Relaxed surfaces of Co19Si8B4 (C2)

Miller indices refer to the conventional cell with roughly a = 9.6 Å, b = 8.6 Å, c = 8.5 Å, beta = 116.0°. A slab's termination, or an adsorbate's site, needn't be the most stable one. Unless it was free, the lattice is the bulk crystal's, which may come from another functional.

A (20-3) slab with B5Co10Si6 beyond the crystal's formula (17 B, 67 Co and 30 Si atoms, net moment 57.4 μB), relaxed in r2SCAN:
114
Lattice="8.5335 0 0 -4.2667 12.9823 0 0 0 25.0951" pbc="T T F"
B 0.019 12.975 7.414
Si 1.464 1.707 7.85
Co 3.707 1.759 7.786
Co -0.696 2.666 7.852
Si 5.521 3.054 7.867
Co 6.023 0.794 8.011
B 4.265 8.873 8.114
Co -1.771 12.558 8.206
Si 2.835 11.76 8.327
Co 0.592 11.423 8.382
Si -1.456 10.382 8.508
Co 4.867 10.694 8.519
B -0.042 4.552 8.731
Co 2.531 9.54 8.664
Si 1.461 7.499 8.923
Co -2.542 8.385 8.878
Co 0.007 0.37 8.962
Co 3.676 7.243 9.039
B 4.25 0.334 9.217
Si 2.919 3.351 9.174
Si 5.726 6.188 9.215
Co -0.581 6.432 9.181
Co 1.727 5.321 9.355
Co 6.733 4.144 9.483
Co 0.009 9.048 9.451
Co 0.665 3.002 9.723
Co 4.897 2.225 9.938
B 4.264 9.136 9.918
Co 2.492 1.195 10.017
Si 7.199 1.849 10.097
Co 4.227 4.837 10.143
Co 1.75 12.853 10.241
Si 1.351 10.622 10.525
Co 3.601 11.022 10.55
Co -0.699 11.773 10.491
Si -2.979 12.259 10.484
B 0.004 4.927 10.556
Co -2.51 9.991 10.763
Si -1.378 7.943 10.969
Co 2.488 8.628 10.972
Co 4.92 7.551 11.14
B 4.243 0.688 11.205
Si 2.886 6.403 11.18
Co 0.66 6.851 11.264
Co -1.766 5.743 11.421
Co 1.767 4.402 11.626
Si 5.625 3.715 11.659
Si 1.32 2.148 11.829
Co -0.659 3.375 11.805
Co 3.56 2.621 11.907
Co -0.015 9.478 11.898
B 4.257 9.461 11.878
Co 6.023 1.513 12.128
Co 2.503 0.228 12.326
Si 2.921 12.498 12.252
B 0.018 5.255 12.548
Co 4.246 5.255 12.548
Co 0.655 12.113 12.473
Co -3.612 11.378 12.622
Co 2.503 10.281 12.769
Si -1.346 10.994 12.843
Co -2.51 8.996 12.967
Co -0.015 1.031 13.198
B 4.257 1.048 13.217
Co 3.56 7.888 13.188
Co -0.659 7.135 13.29
Si 1.32 8.361 13.266
Si 5.625 6.794 13.436
Co 1.767 6.107 13.469
Co 6.768 4.766 13.675
Co 0.66 3.658 13.831
Si 2.886 4.106 13.915
B 4.243 9.821 13.891
Co 4.92 2.958 13.955
Co 2.488 1.881 14.123
Si 7.155 2.566 14.126
Co 6.023 0.518 14.332
B 0.004 5.582 14.54
Co -0.665 12.469 14.545
Si 1.288 11.232 14.611
Co 3.568 11.718 14.604
Si -2.916 12.869 14.57
Co -2.516 10.638 14.854
Co 4.227 5.672 14.952
Si -1.335 8.66 14.998
Co 2.492 9.314 15.078
B 4.264 1.373 15.177
Co 4.897 8.284 15.157
Co 0.665 7.507 15.372
Co 0.009 1.462 15.644
Co -1.8 6.365 15.613
Co 1.727 5.188 15.741
Co -0.581 4.077 15.914
Si 5.726 4.321 15.88
Si 2.919 7.158 15.921
B 4.25 10.175 15.879
Co 3.676 3.266 16.057
Co 0.007 10.139 16.133
Co 5.992 2.124 16.217
Si 1.461 3.01 16.172
Co 2.531 0.969 16.431
B -0.042 5.957 16.364
Si 7.077 0.127 16.587
Co 0.6 12.797 16.577
Co -3.674 12.069 16.713
Si -1.432 11.732 16.768
Co 2.496 10.933 16.889
B 4.265 1.636 16.981
Co -2.511 9.716 17.084
Si 5.521 7.455 17.228
Co -0.696 7.843 17.243
Si 1.464 8.802 17.245
Co 3.707 8.75 17.309
B 4.286 10.516 17.681

A (111) slab (12 B, 57 Co and 24 Si atoms, net moment 40.1 μB), relaxed in RPBE with the first 46 atoms held:
93
Lattice="6.4646 0 0 2.9145 11.8165 0 0 0 25.8166" pbc="T T F"
Si 6.107 5.255 5.839
Si 4.769 1.786 6.079
B 2.179 7.353 6.116
Co 4.192 4.101 6.177
Co 3.313 9.071 6.152
Co 8.184 10.993 6.283
Co 4.174 6.624 6.411
Si 2.345 2.805 6.633
Co 1.846 5.315 6.615
B 7.846 8.919 6.616
Co 6.019 9.873 6.601
Co 6.578 2.981 6.801
Co 6.696 7.27 6.836
Si 3.991 11.368 6.912
Co 3.204 0.501 7.016
Si 4.657 8.651 7.923
Co 5.597 0.742 8.113
Co 5.795 4.842 8.093
Co 2.587 7.505 8.085
B 7.175 10.852 8.082
Si 3.536 5.246 8.211
Co 3.959 2.664 8.307
Co 2.708 10.04 8.464
Co 1.614 1.501 8.592
Co 6.858 8.845 8.795
Si 7.232 6.384 8.915
Co 5.21 10.776 8.93
Co 1.792 3.974 9.009
B 3.594 0.7 9.075
Si 6.162 2.88 9.113
Co 4.955 6.831 9.197
Si 0.364 0.097 9.944
B 2.881 2.442 10.097
Si 2.233 8.437 10.158
Co 7.569 10.982 10.155
Co 4.164 4.175 10.251
Co 2.552 6.101 10.35
Co 4.852 1.646 10.544
Co 6.642 4.929 10.716
Si 5.886 9.542 10.824
Co 2.489 0.456 10.929
Co 0.888 2.406 11
Co 3.695 9.878 11.016
B 2.156 4.148 11.119
Co 6.845 7.406 11.124
Si 4.597 6.697 11.38
Co 3.257 2.635 12.182
Si 5.311 3.804 12.235
B 7.91 5.896 12.205
Co 9.356 11.807 12.199
Si 4.211 0.367 12.433
Co 2.676 7.673 12.352
Co 7.564 9.633 12.442
Co 3.392 5.138 12.613
Co 5.271 8.446 12.813
Co 1.089 3.93 12.979
Si 1.476 1.455 13.079
Co 5.976 5.914 13.085
Co 5.385 10.9 13.216
B 7.227 7.641 13.267
Si 3.277 9.844 13.326
Co 5.661 1.937 13.415
Si 3.988 7.066 14.133
Si 2.954 3.529 14.324
B 6.515 9.393 14.316
Co 1.842 6.082 14.368
Co 7.828 11.129 14.438
Co 3.252 1.201 14.495
Co 8.467 8.558 14.747
Co 0.819 0.031 14.879
Si 6.595 4.671 15.01
Co 4.392 5.019 15.108
Co 6.138 7.395 15.086
Co 1.066 2.511 15.224
Co 4.513 9.313 15.183
B 5.802 11.011 15.26
Si 5.24 1.801 15.626
Co 3.569 6.876 16.39
Co 6.861 9.574 16.374
Co 3.33 2.834 16.503
Si 8.816 10.908 16.627
Co 3.914 0.268 16.701
Co 1.756 4.825 16.711
B 2.138 1.222 16.846
Si 7.802 7.297 16.809
Co 5.959 3.574 16.924
Co 4.692 10.927 17.014
Co 5.932 6.016 17.09
Co 6.694 1.162 17.22
B 1.395 2.82 17.224
Si 5.192 8.336 17.29
Co 2.925 8.908 17.291
Si 4.022 4.8 17.426

A (111) slab with H added as an adsorbate (12 B, 57 Co, 1 H and 24 Si atoms, net moment 38.9 μB), relaxed in RPBE with the first 46 atoms held:
94
Lattice="6.4646 0 0 2.9145 11.8165 0 0 0 25.8166" pbc="T T F"
Si 6.107 5.255 5.839
Si 4.769 1.786 6.079
B 2.179 7.353 6.116
Co 4.192 4.101 6.177
Co 3.313 9.071 6.152
Co 8.184 10.993 6.283
Co 4.174 6.624 6.411
Si 2.345 2.805 6.633
Co 1.846 5.315 6.615
B 7.846 8.919 6.616
Co 6.019 9.873 6.601
Co 6.578 2.981 6.801
Co 6.696 7.27 6.836
Si 3.991 11.368 6.912
Co 3.204 0.501 7.016
Si 4.657 8.651 7.923
Co 5.597 0.742 8.113
Co 5.795 4.842 8.093
Co 2.587 7.505 8.085
B 7.175 10.852 8.082
Si 3.536 5.246 8.211
Co 3.959 2.664 8.307
Co 2.708 10.04 8.464
Co 1.614 1.501 8.592
Co 6.858 8.845 8.795
Si 7.232 6.384 8.915
Co 5.21 10.776 8.93
Co 1.792 3.974 9.009
B 3.594 0.7 9.075
Si 6.162 2.88 9.113
Co 4.955 6.831 9.197
Si 0.364 0.097 9.944
B 2.881 2.442 10.097
Si 2.233 8.437 10.158
Co 7.569 10.982 10.155
Co 4.164 4.175 10.251
Co 2.552 6.101 10.35
Co 4.852 1.646 10.544
Co 6.642 4.929 10.716
Si 5.886 9.542 10.824
Co 2.489 0.456 10.929
Co 0.888 2.406 11
Co 3.695 9.878 11.016
B 2.156 4.148 11.119
Co 6.845 7.406 11.124
Si 4.597 6.697 11.38
Co 3.252 2.633 12.181
Si 5.307 3.808 12.24
B 7.912 5.894 12.204
Co 9.352 11.811 12.199
Si 4.21 0.372 12.437
Co 2.676 7.673 12.351
Co 7.566 9.635 12.439
Co 3.393 5.137 12.612
Co 5.269 8.446 12.811
Co 1.086 3.933 12.985
Si 1.469 1.457 13.081
Co 5.981 5.913 13.08
Co 5.386 10.9 13.217
B 7.228 7.645 13.267
Si 3.278 9.846 13.32
Co 5.651 1.946 13.422
Si 3.994 7.05 14.123
Si 2.943 3.53 14.319
B 6.515 9.383 14.309
Co 1.843 6.085 14.371
Co 7.827 11.128 14.437
Co 3.244 1.201 14.503
Co 8.474 8.559 14.746
Co 0.82 0.021 14.88
Si 6.64 4.687 15.054
Co 4.436 4.997 15.066
Co 6.142 7.394 15.073
Co 1.051 2.497 15.219
Co 4.507 9.304 15.179
B 5.8 11.007 15.259
Si 5.229 1.836 15.637
Co 3.556 6.855 16.359
Co 6.856 9.57 16.367
Co 3.31 2.84 16.49
Si 8.818 10.88 16.619
Co 3.928 0.265 16.695
B 2.129 1.187 16.761
Si 7.789 7.29 16.776
Co 1.692 4.833 16.873
Co 5.966 3.576 16.97
Co 4.696 10.903 17.011
Co 5.896 6.027 17.126
Co 6.689 1.132 17.197
B 1.406 2.77 17.212
Si 5.19 8.303 17.271
Co 2.921 8.886 17.286
Si 3.98 4.806 17.369
H 6.795 4.856 17.937

A (111) slab with H added as an adsorbate (12 B, 57 Co, 1 H and 24 Si atoms, net moment 39.1 μB), relaxed in RPBE with the first 47 atoms held:
94
Lattice="6.4646 0 0 2.9145 11.8165 0 0 0 25.8166" pbc="T T F"
Si 4.026 4.805 5.883
Si 5.199 8.345 6.029
Co 2.929 8.916 6.016
Co 6.696 1.168 6.115
B 1.401 2.824 6.094
Co 5.938 6.021 6.218
Co 4.705 10.938 6.307
Co 5.961 3.579 6.391
B 2.144 1.226 6.48
Si 7.805 7.307 6.511
Co 3.93 0.278 6.626
Co 1.762 4.829 6.607
Si 8.828 10.907 6.705
Co 3.336 2.84 6.815
Co 3.572 6.885 6.92
Co 6.867 9.584 6.948
Si 5.247 1.82 7.718
Co 1.067 2.522 8.096
Co 4.515 9.327 8.134
B 5.812 11.019 8.063
Co 4.39 5.031 8.198
Co 6.134 7.402 8.227
Si 6.594 4.681 8.3
Co 0.832 0.039 8.442
Co 8.472 8.569 8.575
Co 3.264 1.209 8.825
Co 7.836 11.132 8.889
Si 2.959 3.537 8.988
Co 1.834 6.093 8.95
B 6.521 9.393 9.011
Si 3.981 7.074 9.177
Co 5.678 1.933 9.944
B 7.212 7.659 10.044
Si 3.287 9.867 9.996
Co 5.401 10.91 10.111
Si 1.488 1.473 10.223
Co 5.961 5.911 10.221
Co 1.09 3.933 10.335
Co 5.258 8.447 10.497
Co 3.397 5.141 10.684
Si 4.223 0.365 10.894
Co 7.573 9.64 10.897
Co 2.674 7.675 10.963
Co 3.259 2.639 11.126
Si 5.308 3.812 11.076
B 7.908 5.897 11.115
Co 9.376 11.814 11.122
Si 4.591 6.691 11.921
B 2.156 4.157 12.196
Co 6.836 7.408 12.188
Co 0.896 2.403 12.316
Co 3.708 9.877 12.297
Co 2.5 0.471 12.408
Si 5.897 9.548 12.501
Co 6.649 4.931 12.595
Co 4.866 1.652 12.763
Co 4.153 4.195 13.047
Co 2.542 6.116 12.972
Si 2.194 8.489 13.127
B 2.864 2.447 13.214
Co 7.579 11 13.176
Si 0.386 0.095 13.381
Co 4.936 6.873 14.105
B 3.601 0.717 14.245
Si 6.167 2.895 14.198
Co 1.795 3.989 14.31
Si 7.219 6.406 14.39
Co 5.216 10.783 14.4
Co 6.859 8.864 14.531
Co 1.616 1.516 14.731
Co 2.716 10.052 14.86
Co 3.961 2.685 14.993
Si 3.51 5.282 15.096
Co 5.604 0.764 15.195
Co 5.756 4.859 15.173
Co 2.586 7.537 15.219
B 7.187 10.869 15.246
Si 4.675 8.642 15.455
Co 3.212 0.526 16.303
Si 4 11.39 16.41
Co 6.591 3.025 16.506
Co 6.708 7.278 16.466
B 7.854 8.968 16.64
Si 2.359 2.822 16.663
Co 6.029 9.905 16.728
Co 1.932 5.337 16.827
Co 4.159 6.628 16.944
Co 8.198 11.038 17.039
Co 4.21 4.117 17.142
Si 4.785 1.819 17.224
B 2.159 7.415 17.184
Co 3.306 9.108 17.174
Si 6.146 5.266 17.419
H 3.281 5.305 17.895

A (111) slab with H added as an adsorbate (12 B, 57 Co, 1 H and 24 Si atoms, net moment 39 μB), relaxed in RPBE with the first 47 atoms held:
94
Lattice="6.4646 0 0 2.9145 11.8165 0 0 0 25.8166" pbc="T T F"
Si 4.026 4.805 5.883
Si 5.199 8.345 6.029
Co 2.929 8.916 6.016
Co 6.696 1.168 6.115
B 1.401 2.824 6.094
Co 5.938 6.021 6.218
Co 4.705 10.938 6.307
Co 5.961 3.579 6.391
B 2.144 1.226 6.48
Si 7.805 7.307 6.511
Co 3.93 0.278 6.626
Co 1.762 4.829 6.607
Si 8.828 10.907 6.705
Co 3.336 2.84 6.815
Co 3.572 6.885 6.92
Co 6.867 9.584 6.948
Si 5.247 1.82 7.718
Co 1.067 2.522 8.096
Co 4.515 9.327 8.134
B 5.812 11.019 8.063
Co 4.39 5.031 8.198
Co 6.134 7.402 8.227
Si 6.594 4.681 8.3
Co 0.832 0.039 8.442
Co 8.472 8.569 8.575
Co 3.264 1.209 8.825
Co 7.836 11.132 8.889
Si 2.959 3.537 8.988
Co 1.834 6.093 8.95
B 6.521 9.393 9.011
Si 3.981 7.074 9.177
Co 5.678 1.933 9.944
B 7.212 7.659 10.044
Si 3.287 9.867 9.996
Co 5.401 10.91 10.111
Si 1.488 1.473 10.223
Co 5.961 5.911 10.221
Co 1.09 3.933 10.335
Co 5.258 8.447 10.497
Co 3.397 5.141 10.684
Si 4.223 0.365 10.894
Co 7.573 9.64 10.897
Co 2.674 7.675 10.963
Co 3.259 2.639 11.126
Si 5.308 3.812 11.076
B 7.908 5.897 11.115
Co 9.376 11.814 11.122
Si 4.591 6.689 11.916
B 2.158 4.157 12.197
Co 6.836 7.409 12.185
Co 0.899 2.407 12.326
Co 3.708 9.878 12.299
Co 2.5 0.476 12.408
Si 5.895 9.547 12.5
Co 6.652 4.933 12.595
Co 4.865 1.657 12.768
Co 2.544 6.115 12.967
Co 4.155 4.189 13.055
Si 2.194 8.488 13.124
B 2.862 2.448 13.217
Co 7.579 11.007 13.154
Si 0.391 0.103 13.381
Co 4.945 6.891 14.094
Si 6.159 2.905 14.202
B 3.6 0.707 14.262
Co 1.789 3.988 14.317
Si 7.226 6.423 14.389
Co 5.218 10.792 14.398
Co 6.859 8.872 14.521
Co 1.63 1.507 14.753
Co 2.706 10.058 14.84
Co 3.948 2.669 15.005
Si 3.534 5.284 15.079
Co 5.599 0.77 15.185
Co 5.783 4.89 15.184
Co 2.591 7.535 15.21
B 7.185 10.889 15.219
Si 4.672 8.675 15.418
Co 3.209 0.52 16.384
Si 3.96 11.396 16.382
Co 6.607 3.057 16.497
Co 6.713 7.303 16.476
Si 2.356 2.824 16.708
Co 1.875 5.341 16.697
Co 6.043 9.897 16.718
B 7.849 8.941 16.769
Co 4.185 6.653 16.882
Co 8.17 11.008 17.03
Co 4.201 4.139 17.118
Si 4.819 1.862 17.186
B 2.197 7.374 17.189
Co 3.32 9.088 17.158
Si 6.121 5.289 17.443
H 6.589 11.23 17.686

A (111) slab with N added as an adsorbate (12 B, 57 Co, 1 N and 24 Si atoms, net moment 37 μB), relaxed in RPBE with the first 47 atoms held:
94
Lattice="6.4646 0 0 2.9145 11.8165 0 0 0 25.8166" pbc="T T F"
Si 4.026 4.805 5.883
Si 5.199 8.345 6.029
Co 2.929 8.916 6.016
Co 6.696 1.168 6.115
B 1.401 2.824 6.094
Co 5.938 6.021 6.218
Co 4.705 10.938 6.307
Co 5.961 3.579 6.391
B 2.144 1.226 6.48
Si 7.805 7.307 6.511
Co 3.93 0.278 6.626
Co 1.762 4.829 6.607
Si 8.828 10.907 6.705
Co 3.336 2.84 6.815
Co 3.572 6.885 6.92
Co 6.867 9.584 6.948
Si 5.247 1.82 7.718
Co 1.067 2.522 8.096
Co 4.515 9.327 8.134
B 5.812 11.019 8.063
Co 4.39 5.031 8.198
Co 6.134 7.402 8.227
Si 6.594 4.681 8.3
Co 0.832 0.039 8.442
Co 8.472 8.569 8.575
Co 3.264 1.209 8.825
Co 7.836 11.132 8.889
Si 2.959 3.537 8.988
Co 1.834 6.093 8.95
B 6.521 9.393 9.011
Si 3.981 7.074 9.177
Co 5.678 1.933 9.944
B 7.212 7.659 10.044
Si 3.287 9.867 9.996
Co 5.401 10.91 10.111
Si 1.488 1.473 10.223
Co 5.961 5.911 10.221
Co 1.09 3.933 10.335
Co 5.258 8.447 10.497
Co 3.397 5.141 10.684
Si 4.223 0.365 10.894
Co 7.573 9.64 10.897
Co 2.674 7.675 10.963
Co 3.259 2.639 11.126
Si 5.308 3.812 11.076
B 7.908 5.897 11.115
Co 9.376 11.814 11.122
Si 4.581 6.708 11.946
B 2.165 4.145 12.201
Co 6.834 7.389 12.177
Co 0.898 2.404 12.318
Co 3.704 9.88 12.33
Co 2.501 0.48 12.398
Si 5.902 9.581 12.453
Co 6.645 4.92 12.611
Co 4.867 1.646 12.762
Co 2.526 6.087 12.96
Co 4.168 4.188 13.067
Si 2.156 8.484 13.096
B 2.871 2.437 13.218
Co 7.561 11 13.176
Si 0.366 0.124 13.366
Co 5.001 6.679 14.099
B 3.596 0.715 14.24
Si 6.186 2.83 14.223
Co 1.811 3.968 14.309
Co 5.215 10.827 14.382
Si 7.239 6.329 14.469
Co 6.833 8.772 14.505
Si 4.466 8.734 14.592
Co 1.617 1.495 14.747
Co 2.64 10.051 14.845
Co 3.965 2.642 15.007
Co 5.591 0.72 15.213
Si 3.579 5.207 15.153
Co 2.605 7.459 15.179
Co 5.849 4.741 15.266
B 7.146 10.803 15.252
Co 3.193 0.44 16.305
Si 3.968 11.347 16.397
B 7.975 8.944 16.481
Co 6.59 2.882 16.57
Si 2.367 2.776 16.695
Co 1.851 5.306 16.69
Co 6.704 7.303 16.677
Co 5.945 9.712 16.664
Co 4.178 6.616 17.036
Co 3.513 8.991 16.965
Co 8.166 10.942 17.015
Co 4.206 4.079 17.15
B 2.222 7.351 17.151
N 5.13 8.183 17.216
Si 4.723 1.759 17.252
Si 6.17 5.12 17.508

A (111) slab with N added as an adsorbate (12 B, 57 Co, 1 N and 24 Si atoms, net moment 39.5 μB), relaxed in RPBE with the first 47 atoms held:
94
Lattice="6.4646 0 0 2.9145 11.8165 0 0 0 25.8166" pbc="T T F"
Si 4.026 4.805 5.883
Si 5.199 8.345 6.029
Co 2.929 8.916 6.016
Co 6.696 1.168 6.115
B 1.401 2.824 6.094
Co 5.938 6.021 6.218
Co 4.705 10.938 6.307
Co 5.961 3.579 6.391
B 2.144 1.226 6.48
Si 7.805 7.307 6.511
Co 3.93 0.278 6.626
Co 1.762 4.829 6.607
Si 8.828 10.907 6.705
Co 3.336 2.84 6.815
Co 3.572 6.885 6.92
Co 6.867 9.584 6.948
Si 5.247 1.82 7.718
Co 1.067 2.522 8.096
Co 4.515 9.327 8.134
B 5.812 11.019 8.063
Co 4.39 5.031 8.198
Co 6.134 7.402 8.227
Si 6.594 4.681 8.3
Co 0.832 0.039 8.442
Co 8.472 8.569 8.575
Co 3.264 1.209 8.825
Co 7.836 11.132 8.889
Si 2.959 3.537 8.988
Co 1.834 6.093 8.95
B 6.521 9.393 9.011
Si 3.981 7.074 9.177
Co 5.678 1.933 9.944
B 7.212 7.659 10.044
Si 3.287 9.867 9.996
Co 5.401 10.91 10.111
Si 1.488 1.473 10.223
Co 5.961 5.911 10.221
Co 1.09 3.933 10.335
Co 5.258 8.447 10.497
Co 3.397 5.141 10.684
Si 4.223 0.365 10.894
Co 7.573 9.64 10.897
Co 2.674 7.675 10.963
Co 3.259 2.639 11.126
Si 5.308 3.812 11.076
B 7.908 5.897 11.115
Co 9.376 11.814 11.122
Si 4.595 6.694 11.932
B 2.161 4.155 12.192
Co 6.844 7.409 12.188
Co 0.895 2.404 12.312
Co 3.693 9.871 12.296
Co 2.492 0.469 12.396
Si 5.887 9.548 12.486
Co 6.651 4.93 12.595
Co 4.861 1.647 12.757
Co 2.544 6.109 12.972
Co 4.16 4.199 13.058
B 2.863 2.441 13.21
Si 2.218 8.454 13.155
Co 7.565 10.997 13.173
Si 0.371 0.089 13.379
Co 4.952 6.849 14.118
B 3.589 0.713 14.236
Si 6.156 2.891 14.183
Co 1.792 3.979 14.3
Si 7.224 6.38 14.402
Co 5.201 10.782 14.378
Co 6.841 8.84 14.517
Co 1.606 1.507 14.715
Co 2.688 10.037 14.867
Co 3.958 2.673 14.995
Si 3.533 5.283 15.115
Co 5.587 0.754 15.191
Co 5.785 4.842 15.216
B 7.169 10.854 15.244
Co 2.551 7.506 15.274
Si 4.616 8.678 15.357
Co 3.186 0.516 16.293
Si 3.971 11.407 16.38
Co 6.554 2.969 16.497
Co 6.66 7.284 16.476
B 7.847 9.016 16.466
Co 1.755 5.248 16.597
Si 2.329 2.814 16.657
Co 5.994 9.897 16.694
Co 4.212 6.65 16.968
Co 8.177 11.045 17.04
Co 4.18 4.103 17.126
Si 4.737 1.802 17.238
Co 3.317 9.1 17.191
B 1.952 7.392 17.365
Si 6.093 5.255 17.479
N 3.114 7.52 18.17

A (111) slab with S added as an adsorbate (12 B, 57 Co, 1 S and 24 Si atoms, net moment 38.5 μB), relaxed in RPBE with the first 47 atoms held:
94
Lattice="6.4646 0 0 2.9145 11.8165 0 0 0 25.8166" pbc="T T F"
Si 4.026 4.805 5.883
Si 5.199 8.345 6.029
Co 2.929 8.916 6.016
Co 6.696 1.168 6.115
B 1.401 2.824 6.094
Co 5.938 6.021 6.218
Co 4.705 10.938 6.307
Co 5.961 3.579 6.391
B 2.144 1.226 6.48
Si 7.805 7.307 6.511
Co 3.93 0.278 6.626
Co 1.762 4.829 6.607
Si 8.828 10.907 6.705
Co 3.336 2.84 6.815
Co 3.572 6.885 6.92
Co 6.867 9.584 6.948
Si 5.247 1.82 7.718
Co 1.067 2.522 8.096
Co 4.515 9.327 8.134
B 5.812 11.019 8.063
Co 4.39 5.031 8.198
Co 6.134 7.402 8.227
Si 6.594 4.681 8.3
Co 0.832 0.039 8.442
Co 8.472 8.569 8.575
Co 3.264 1.209 8.825
Co 7.836 11.132 8.889
Si 2.959 3.537 8.988
Co 1.834 6.093 8.95
B 6.521 9.393 9.011
Si 3.981 7.074 9.177
Co 5.678 1.933 9.944
B 7.212 7.659 10.044
Si 3.287 9.867 9.996
Co 5.401 10.91 10.111
Si 1.488 1.473 10.223
Co 5.961 5.911 10.221
Co 1.09 3.933 10.335
Co 5.258 8.447 10.497
Co 3.397 5.141 10.684
Si 4.223 0.365 10.894
Co 7.573 9.64 10.897
Co 2.674 7.675 10.963
Co 3.259 2.639 11.126
Si 5.308 3.812 11.076
B 7.908 5.897 11.115
Co 9.376 11.814 11.122
Si 4.587 6.701 11.946
B 2.162 4.153 12.196
Co 6.837 7.396 12.189
Co 0.898 2.406 12.314
Co 3.7 9.875 12.299
Co 2.497 0.481 12.39
Si 5.894 9.533 12.491
Co 6.646 4.928 12.607
Co 4.869 1.645 12.756
Co 2.532 6.102 12.971
Co 4.165 4.195 13.06
Si 2.189 8.471 13.119
B 2.869 2.441 13.209
Co 7.563 10.992 13.164
Si 0.374 0.099 13.37
Co 4.978 6.774 14.126
B 3.596 0.706 14.234
Si 6.177 2.85 14.203
Co 1.808 3.974 14.301
Co 5.219 10.805 14.355
Si 7.225 6.357 14.458
Co 6.851 8.795 14.536
Co 1.615 1.499 14.725
Co 2.666 10.039 14.835
Co 3.96 2.647 14.99
Si 3.569 5.237 15.127
Si 4.57 8.739 15.08
Co 5.587 0.728 15.191
Co 5.828 4.773 15.229
Co 2.596 7.485 15.217
B 7.16 10.816 15.246
Co 3.191 0.463 16.291
Si 3.964 11.38 16.354
Co 6.581 2.902 16.532
B 7.948 8.989 16.504
Si 2.357 2.785 16.675
Co 1.831 5.302 16.667
Co 6.73 7.324 16.673
Co 5.932 9.789 16.71
Co 8.174 10.988 17.014
Co 4.198 4.081 17.119
Co 4.109 6.6 17.064
Co 3.452 9.051 17.092
Si 4.726 1.77 17.238
B 2.189 7.368 17.178
Si 6.143 5.14 17.476
S 5.251 8.246 18.146
